Relaxed structures from a DFT study of CH3CHNCH3 adsorbed on Al/Rh-terminated RhAl(110)

They can include metastable forms and reference structures, such as a clean host or a free molecule. Learned potentials proposed many of the starting structures, and made any amorphous part.

A slab (Al32C3H7NRh32), relaxed in rev-vdW-DF2 with the first 32 atoms held:
75
Lattice="10.3569 0 0 -3.4523 9.7646 0 0 0 25" pbc="T T F"
Rh 0.863 1.221 6
Al 3.452 1.221 6
Rh 6.042 1.221 6
Al 8.631 1.221 6
Al 0 3.662 6
Rh 2.589 3.662 6
Al 5.178 3.662 6
Rh 7.768 3.662 6
Rh -0.863 6.103 6
Al 1.726 6.103 6
Rh 4.315 6.103 6
Al 6.905 6.103 6
Al -1.726 8.544 6
Rh 0.863 8.544 6
Al 3.452 8.544 6
Rh 6.042 8.544 6
Al 0 0 8.114
Rh 2.589 0 8.114
Al 5.178 0 8.114
Rh 7.768 0 8.114
Rh -0.863 2.441 8.114
Al 1.726 2.441 8.114
Rh 4.315 2.441 8.114
Al 6.905 2.441 8.114
Al -1.726 4.882 8.114
Rh 0.863 4.882 8.114
Al 3.452 4.882 8.114
Rh 6.042 4.882 8.114
Rh -2.589 7.324 8.114
Al 0 7.324 8.114
Rh 2.589 7.324 8.114
Al 5.179 7.324 8.114
Rh 0.854 1.223 10.181
Al 3.454 1.224 10.224
Rh 6.054 1.216 10.176
Al 8.63 1.217 10.247
Al -0.006 3.647 10.245
Rh 2.574 3.661 10.175
Al 5.183 3.662 10.24
Rh 7.774 3.661 10.182
Rh -0.836 6.103 10.213
Rh 4.307 6.121 10.198
Al 6.911 6.106 10.236
Al -1.729 8.547 10.249
Rh 0.864 8.524 10.216
Rh 6.035 8.547 10.188
Al 1.728 6.096 10.269
Al 3.447 8.534 10.272
Rh 2.593 0.046 12.23
Rh 4.332 2.428 12.235
Rh 6.075 4.88 12.245
Rh 7.758 7.317 12.243
Rh 9.494 2.437 12.257
Rh 0.945 4.848 12.338
Rh 2.595 7.202 12.336
Rh 4.316 9.762 12.262
Al 5.194 0.013 12.355
Al 6.912 2.448 12.435
Al 3.529 4.821 12.388
Al -1.685 4.886 12.391
Al -3.44 9.762 12.417
Al 1.738 2.452 12.461
Al 5.168 7.314 12.452
Al -0.073 7.424 12.572
N 1.148 7.083 14.027
C 0.998 5.654 14.332
H 1.931 5.277 14.792
H -1.113 5.772 14.916
H 1.549 8.974 14.892
C 1.507 7.914 15.186
C -0.162 5.339 15.272
H -0.29 4.253 15.367
H 2.493 7.624 15.585
H 0.751 7.813 15.983
H 0.024 5.75 16.282

A slab (Al32C3H7NRh32), relaxed in rev-vdW-DF2 with the first 32 atoms held:
75
Lattice="10.3569 0 0 -3.4523 9.7646 0 0 0 25" pbc="T T F"
Rh 0.863 1.221 6
Al 3.452 1.221 6
Rh 6.042 1.221 6
Al 8.631 1.221 6
Al 0 3.662 6
Rh 2.589 3.662 6
Al 5.178 3.662 6
Rh 7.768 3.662 6
Rh -0.863 6.103 6
Al 1.726 6.103 6
Rh 4.315 6.103 6
Al 6.905 6.103 6
Al -1.726 8.544 6
Rh 0.863 8.544 6
Al 3.452 8.544 6
Rh 6.042 8.544 6
Al 0 0 8.114
Rh 2.589 0 8.114
Al 5.178 0 8.114
Rh 7.768 0 8.114
Rh -0.863 2.441 8.114
Al 1.726 2.441 8.114
Rh 4.315 2.441 8.114
Al 6.905 2.441 8.114
Al -1.726 4.882 8.114
Rh 0.863 4.882 8.114
Al 3.452 4.882 8.114
Rh 6.042 4.882 8.114
Rh -2.589 7.324 8.114
Al 0 7.324 8.114
Rh 2.589 7.324 8.114
Al 5.179 7.324 8.114
Rh 0.875 1.228 10.205
Rh 6.012 1.249 10.219
Al 8.638 1.22 10.243
Rh 2.616 3.633 10.225
Al -0.001 3.657 10.247
Rh 7.766 3.658 10.191
Rh -0.869 6.102 10.174
Al 1.724 6.101 10.227
Rh 4.324 6.107 10.171
Al 6.906 6.097 10.247
Al -1.74 8.525 10.235
Rh 0.87 8.54 10.174
Al 3.466 8.546 10.238
Rh 6.048 8.541 10.183
Al 3.443 1.22 10.259
Al 5.185 3.66 10.267
Rh 7.792 0 12.243
Rh 0.867 4.887 12.222
Rh 2.601 7.319 12.241
Rh -0.868 9.694 12.21
Rh -0.86 2.433 12.26
Al 3.467 4.924 12.304
Rh 6.038 4.879 12.262
Rh 7.76 7.295 12.26
Al 1.799 9.703 12.347
Rh 4.303 2.318 12.42
Al 6.924 2.441 12.449
Al -1.715 4.872 12.448
Al 0 7.288 12.429
Al -3.444 9.752 12.444
Al 5.188 7.335 12.459
Al 1.658 2.47 12.61
H 3.258 0.492 14.225
N 2.94 2.548 14.173
C 3.763 1.47 14.404
H 2.358 4.481 14.764
C 3.003 3.667 15.127
H 4.024 4.054 15.269
H 5.393 0.542 15.437
C 4.757 1.434 15.531
H 5.412 2.315 15.547
H 2.604 3.32 16.095
H 4.229 1.371 16.5

A slab (Al32C3H7NRh32), relaxed in rev-vdW-DF2 with the first 32 atoms held:
75
Lattice="10.3569 0 0 -3.4523 9.7646 0 0 0 25" pbc="T T F"
Rh 0.863 1.221 6
Al 3.452 1.221 6
Rh 6.042 1.221 6
Al 8.631 1.221 6
Al 0 3.662 6
Rh 2.589 3.662 6
Al 5.178 3.662 6
Rh 7.768 3.662 6
Rh -0.863 6.103 6
Al 1.726 6.103 6
Rh 4.315 6.103 6
Al 6.905 6.103 6
Al -1.726 8.544 6
Rh 0.863 8.544 6
Al 3.452 8.544 6
Rh 6.042 8.544 6
Al 0 0 8.114
Rh 2.589 0 8.114
Al 5.178 0 8.114
Rh 7.768 0 8.114
Rh -0.863 2.441 8.114
Al 1.726 2.441 8.114
Rh 4.315 2.441 8.114
Al 6.905 2.441 8.114
Al -1.726 4.882 8.114
Rh 0.863 4.882 8.114
Al 3.452 4.882 8.114
Rh 6.042 4.882 8.114
Rh -2.589 7.324 8.114
Al 0 7.324 8.114
Rh 2.589 7.324 8.114
Al 5.179 7.324 8.114
Rh 0.844 1.214 10.216
Al 3.454 1.223 10.223
Rh 6.046 1.208 10.175
Rh 2.579 3.671 10.176
Al 5.176 3.667 10.241
Rh 7.786 3.661 10.2
Rh -0.857 6.096 10.188
Al 1.723 6.101 10.248
Rh 4.312 6.109 10.184
Al 6.905 6.11 10.235
Al -1.721 8.539 10.247
Rh 0.87 8.535 10.18
Al 3.442 8.532 10.244
Rh 6.033 8.569 10.213
Al 8.626 1.222 10.271
Al -0.01 3.652 10.276
Rh 2.63 0.017 12.226
Rh 4.294 2.451 12.234
Rh 6.03 4.915 12.245
Rh 7.763 7.309 12.242
Rh 7.693 0.071 12.333
Rh 9.374 2.408 12.344
Rh 0.861 4.881 12.264
Rh 2.586 7.322 12.257
Al 1.727 2.458 12.358
Al 6.821 2.496 12.39
Al 3.456 4.891 12.429
Al -0.009 7.333 12.421
Al 5.173 7.363 12.406
Al 5.176 0.011 12.451
Al 8.626 4.869 12.457
Al -3.334 9.721 12.544
N 9.74 0.966 14.012
C 8.469 0.313 14.33
H 5.222 9.068 14.735
H 1.144 1.757 14.871
H 7.358 2.084 14.992
C 0.118 1.493 15.174
C 7.568 1.048 15.31
H 6.608 0.525 15.41
H -0.362 2.391 15.591
H 0.184 0.718 15.959
H 8.027 1.098 16.315

A slab (Al32C3H7NRh32), relaxed in rev-vdW-DF2 with the first 32 atoms held:
75
Lattice="10.3569 0 0 -3.4523 9.7646 0 0 0 25" pbc="T T F"
Rh 0.863 1.221 6
Al 3.452 1.221 6
Rh 6.042 1.221 6
Al 8.631 1.221 6
Al 0 3.662 6
Rh 2.589 3.662 6
Al 5.178 3.662 6
Rh 7.768 3.662 6
Rh -0.863 6.103 6
Al 1.726 6.103 6
Rh 4.315 6.103 6
Al 6.905 6.103 6
Al -1.726 8.544 6
Rh 0.863 8.544 6
Al 3.452 8.544 6
Rh 6.042 8.544 6
Al 0 0 8.114
Rh 2.589 0 8.114
Al 5.178 0 8.114
Rh 7.768 0 8.114
Rh -0.863 2.441 8.114
Al 1.726 2.441 8.114
Rh 4.315 2.441 8.114
Al 6.905 2.441 8.114
Al -1.726 4.882 8.114
Rh 0.863 4.882 8.114
Al 3.452 4.882 8.114
Rh 6.042 4.882 8.114
Rh -2.589 7.324 8.114
Al 0 7.324 8.114
Rh 2.589 7.324 8.114
Al 5.179 7.324 8.114
Rh 0.869 1.217 10.175
Al 3.459 1.236 10.238
Rh 6.044 1.22 10.187
Al 8.627 1.199 10.232
Rh 2.565 3.687 10.208
Al 5.171 3.66 10.236
Rh 7.767 3.66 10.197
Rh -0.869 6.091 10.2
Rh 4.314 6.105 10.187
Al -1.72 8.545 10.244
Rh 0.868 8.549 10.177
Al 3.461 8.545 10.241
Rh 6.071 8.52 10.207
Al -0.005 3.665 10.252
Al 1.725 6.103 10.26
Al 6.913 6.106 10.277
Rh 2.604 0.041 12.232
Rh 9.501 2.373 12.213
Rh 4.316 2.454 12.25
Rh 6.003 4.862 12.248
Rh 0.85 4.86 12.297
Rh 2.594 7.348 12.251
Rh -2.512 7.365 12.32
Al 0.035 7.369 12.328
Rh 4.321 9.747 12.252
Al 1.742 2.438 12.418
Al 6.893 2.404 12.448
Al 8.531 4.787 12.443
Al 5.199 7.32 12.428
Al 6.909 9.749 12.44
Al 5.193 0.028 12.454
Al 3.42 4.888 12.454
N -0.746 5.332 13.902
C -1.242 6.726 14.114
H -0.371 7.364 14.432
H -0.085 3.593 14.874
C -0.364 4.623 15.132
H 7.244 6.207 15.116
C -2.252 6.877 15.254
H -2.627 7.908 15.286
H 0.499 5.112 15.617
H -1.201 4.587 15.849
H -1.789 6.661 16.233

A slab (Al32C3H7NRh32), relaxed in rev-vdW-DF2 with the first 32 atoms held:
75
Lattice="10.3569 0 0 -3.4523 9.7646 0 0 0 25" pbc="T T F"
Rh 0.863 1.221 6
Al 3.452 1.221 6
Rh 6.042 1.221 6
Al 8.631 1.221 6
Al 0 3.662 6
Rh 2.589 3.662 6
Al 5.178 3.662 6
Rh 7.768 3.662 6
Rh -0.863 6.103 6
Al 1.726 6.103 6
Rh 4.315 6.103 6
Al 6.905 6.103 6
Al -1.726 8.544 6
Rh 0.863 8.544 6
Al 3.452 8.544 6
Rh 6.042 8.544 6
Al 0 0 8.114
Rh 2.589 0 8.114
Al 5.178 0 8.114
Rh 7.768 0 8.114
Rh -0.863 2.441 8.114
Al 1.726 2.441 8.114
Rh 4.315 2.441 8.114
Al 6.905 2.441 8.114
Al -1.726 4.882 8.114
Rh 0.863 4.882 8.114
Al 3.452 4.882 8.114
Rh 6.042 4.882 8.114
Rh -2.589 7.324 8.114
Al 0 7.324 8.114
Rh 2.589 7.324 8.114
Al 5.179 7.324 8.114
Rh 0.862 1.221 10.183
Al 3.447 1.214 10.248
Rh 6.04 1.221 10.184
Al 8.633 1.221 10.246
Al 0 3.659 10.246
Rh 2.59 3.661 10.185
Rh 7.738 3.683 10.198
Rh -0.863 6.104 10.183
Al 1.727 6.105 10.247
Rh 4.346 6.081 10.2
Rh 0.865 8.543 10.182
Al 3.45 8.543 10.246
Rh 6.043 8.544 10.183
Al -1.72 8.552 10.245
Al 5.178 3.661 10.279
Al 6.905 6.103 10.277
Rh 9.491 2.444 12.246
Rh 2.593 7.321 12.246
Rh 7.767 0 12.255
Rh 4.299 2.42 12.256
Rh 0.864 4.882 12.256
Rh -2.572 7.348 12.25
Rh -0.864 9.763 12.261
Al 6.918 2.417 12.376
Al -1.694 4.878 12.378
Al 3.428 4.887 12.389
Rh 6.046 4.888 12.417
Al 5.164 7.35 12.38
Al 1.719 9.747 12.449
Al 0.007 0.017 12.453
Al 1.712 2.428 12.451
Al 0.014 7.336 12.451
N 6.139 4.926 14.595
H 4.764 3.339 14.747
H 7.196 6.657 14.687
C 5.552 3.809 15.35
C 6.761 5.833 15.271
H 6.329 3.047 15.537
H 5.135 4.138 16.313
C 6.957 5.85 16.753
H 7.635 6.667 17.029
H 7.377 4.9 17.118
H 6.001 6.006 17.28
